Relaxed surfaces of ZrHfAgH3 (P4/nmm)

Miller indices refer to the conventional cell with roughly a = 3.3 Å, c = 12.8 Å. A slab's termination, or an adsorbate's site, needn't be the most stable one. Unless it was free, the lattice is the bulk crystal's, which may come from another functional.

A (001) slab (2 Ag, 6 H, 2 Hf and 2 Zr atoms), relaxed in RPBE:
12
Lattice="3.2841 0 0 0 3.2841 0 0 0 26.4576" pbc="T T F"
Ag 0.821 0.821 7.461
Hf 2.463 2.463 9.328
H 2.463 0.821 10.586
H 0.821 2.463 10.586
Zr 0.821 0.821 11.937
H 2.463 0.821 13.229
H 0.821 2.463 13.229
Zr 2.463 2.463 14.521
H 2.463 0.821 15.872
H 0.821 2.463 15.872
Hf 0.821 0.821 17.13
Ag 2.463 2.463 18.996

A (001) slab with H added as an adsorbate (8 Ag, 25 H, 8 Hf and 8 Zr atoms), relaxed in RPBE with the first 32 atoms held:
49
Lattice="6.5682 0 0 0 6.5682 0 0 0 26.4576" pbc="T T F"
Ag 0.821 0.821 6.211
Ag 4.105 0.821 6.211
Ag 0.821 4.105 6.211
Ag 4.105 4.105 6.211
Hf 2.463 2.463 8.078
Hf 5.747 2.463 8.078
Hf 2.463 5.747 8.078
Hf 5.747 5.747 8.078
H 2.463 0.821 9.336
H 5.747 0.821 9.336
H 0.821 2.463 9.336
H 4.105 2.463 9.336
H 2.463 4.105 9.336
H 5.747 4.105 9.336
H 0.821 5.747 9.336
H 4.105 5.747 9.336
Zr 0.821 0.821 10.687
Zr 4.105 0.821 10.687
Zr 0.821 4.105 10.687
Zr 4.105 4.105 10.687
H 2.463 0.821 11.979
H 5.747 0.821 11.979
H 0.821 2.463 11.979
H 4.105 2.463 11.979
H 2.463 4.105 11.979
H 5.747 4.105 11.979
H 0.821 5.747 11.979
H 4.105 5.747 11.979
Zr 2.463 2.463 13.271
Zr 5.747 2.463 13.271
Zr 2.463 5.747 13.271
Zr 5.747 5.747 13.271
H 2.453 0.827 14.611
H 5.757 0.827 14.611
H 0.821 2.463 14.624
H 4.105 2.463 14.601
H 2.453 4.1 14.611
H 5.757 4.1 14.611
H 0.821 5.747 14.611
H 4.105 5.747 14.595
Hf 4.105 0.824 15.84
Hf 4.105 4.102 15.84
Hf 0.821 0.771 15.901
Hf 0.821 4.155 15.901
H 0.821 5.747 17.107
Ag 2.461 2.463 17.712
Ag 5.75 2.463 17.712
Ag 2.707 5.747 17.858
Ag 5.503 5.747 17.858

A (001) slab with H added as an adsorbate (8 Ag, 25 H, 8 Hf and 8 Zr atoms), relaxed in RPBE with the first 32 atoms held:
49
Lattice="6.5682 0 0 0 6.5682 0 0 0 26.4576" pbc="T T F"
Ag 0.821 0.821 6.211
Ag 4.105 0.821 6.211
Ag 0.821 4.105 6.211
Ag 4.105 4.105 6.211
Hf 2.463 2.463 8.078
Hf 5.747 2.463 8.078
Hf 2.463 5.747 8.078
Hf 5.747 5.747 8.078
H 2.463 0.821 9.336
H 5.747 0.821 9.336
H 0.821 2.463 9.336
H 4.105 2.463 9.336
H 2.463 4.105 9.336
H 5.747 4.105 9.336
H 0.821 5.747 9.336
H 4.105 5.747 9.336
Zr 0.821 0.821 10.687
Zr 4.105 0.821 10.687
Zr 0.821 4.105 10.687
Zr 4.105 4.105 10.687
H 2.463 0.821 11.979
H 5.747 0.821 11.979
H 0.821 2.463 11.979
H 4.105 2.463 11.979
H 2.463 4.105 11.979
H 5.747 4.105 11.979
H 0.821 5.747 11.979
H 4.105 5.747 11.979
Zr 2.463 2.463 13.271
Zr 5.747 2.463 13.271
Zr 2.463 5.747 13.271
Zr 5.747 5.747 13.271
H 2.443 0.821 14.631
H 5.767 0.821 14.631
H 0.821 2.443 14.631
H 4.105 2.472 14.623
H 2.472 4.105 14.623
H 5.738 4.105 14.623
H 4.105 5.738 14.623
H 0.821 5.767 14.631
Hf 4.105 0.821 15.846
Hf 0.821 4.105 15.846
Hf 4.105 4.105 15.9
Hf 0.821 0.821 15.99
Ag 2.507 2.507 17.748
Ag 5.703 2.507 17.748
Ag 2.507 5.703 17.748
Ag 5.703 5.703 17.748
H 0.821 0.821 18.01

A (001) slab with N added as an adsorbate (8 Ag, 24 H, 8 Hf, 1 N and 8 Zr atoms), relaxed in RPBE with the first 32 atoms held:
49
Lattice="6.5682 0 0 0 6.5682 0 0 0 26.4576" pbc="T T F"
Ag 0.821 0.821 6.211
Ag 4.105 0.821 6.211
Ag 0.821 4.105 6.211
Ag 4.105 4.105 6.211
Hf 2.463 2.463 8.078
Hf 5.747 2.463 8.078
Hf 2.463 5.747 8.078
Hf 5.747 5.747 8.078
H 2.463 0.821 9.336
H 5.747 0.821 9.336
H 0.821 2.463 9.336
H 4.105 2.463 9.336
H 2.463 4.105 9.336
H 5.747 4.105 9.336
H 0.821 5.747 9.336
H 4.105 5.747 9.336
Zr 0.821 0.821 10.687
Zr 4.105 0.821 10.687
Zr 0.821 4.105 10.687
Zr 4.105 4.105 10.687
H 2.463 0.821 11.979
H 5.747 0.821 11.979
H 0.821 2.463 11.979
H 4.105 2.463 11.979
H 2.463 4.105 11.979
H 5.747 4.105 11.979
H 0.821 5.747 11.979
H 4.105 5.747 11.979
Zr 2.463 2.463 13.271
Zr 5.747 2.463 13.271
Zr 2.463 5.747 13.271
Zr 5.747 5.747 13.271
H 5.747 0.821 14.544
H 2.463 0.821 14.555
H 0.81 2.463 14.602
H 4.117 2.463 14.602
H 2.463 4.105 14.602
H 5.747 4.105 14.599
H 0.81 5.748 14.602
H 4.117 5.748 14.602
Hf 0.809 4.105 15.842
Hf 4.117 4.105 15.842
Hf 0.888 0.821 15.954
Hf 4.039 0.821 15.954
N 2.463 0.821 17.218
Ag 5.747 2.547 17.713
Ag 5.747 5.664 17.713
Ag 2.463 2.814 17.952
Ag 2.463 5.396 17.952

A (001) slab (8 Ag, 24 H, 8 Hf and 8 Zr atoms), relaxed in RPBE with the first 32 atoms held:
48
Lattice="6.5682 0 0 0 6.5682 0 0 0 26.4576" pbc="T T F"
Ag 0.821 0.821 6.211
Ag 4.105 0.821 6.211
Ag 0.821 4.105 6.211
Ag 4.105 4.105 6.211
Hf 2.463 2.463 8.078
Hf 5.747 2.463 8.078
Hf 2.463 5.747 8.078
Hf 5.747 5.747 8.078
H 2.463 0.821 9.336
H 5.747 0.821 9.336
H 0.821 2.463 9.336
H 4.105 2.463 9.336
H 2.463 4.105 9.336
H 5.747 4.105 9.336
H 0.821 5.747 9.336
H 4.105 5.747 9.336
Zr 0.821 0.821 10.687
Zr 4.105 0.821 10.687
Zr 0.821 4.105 10.687
Zr 4.105 4.105 10.687
H 2.463 0.821 11.979
H 5.747 0.821 11.979
H 0.821 2.463 11.979
H 4.105 2.463 11.979
H 2.463 4.105 11.979
H 5.747 4.105 11.979
H 0.821 5.747 11.979
H 4.105 5.747 11.979
Zr 2.463 2.463 13.271
Zr 5.747 2.463 13.271
Zr 2.463 5.747 13.271
Zr 5.747 5.747 13.271
H 2.463 0.821 14.62
H 5.747 0.821 14.62
H 0.821 2.463 14.62
H 4.105 2.463 14.62
H 2.463 4.105 14.62
H 5.747 4.105 14.62
H 0.821 5.747 14.62
H 4.105 5.747 14.62
Hf 0.821 0.821 15.877
Hf 4.105 0.821 15.877
Hf 0.821 4.105 15.876
Hf 4.105 4.105 15.876
Ag 2.463 2.464 17.755
Ag 5.747 2.463 17.755
Ag 2.463 5.746 17.755
Ag 5.747 5.747 17.755
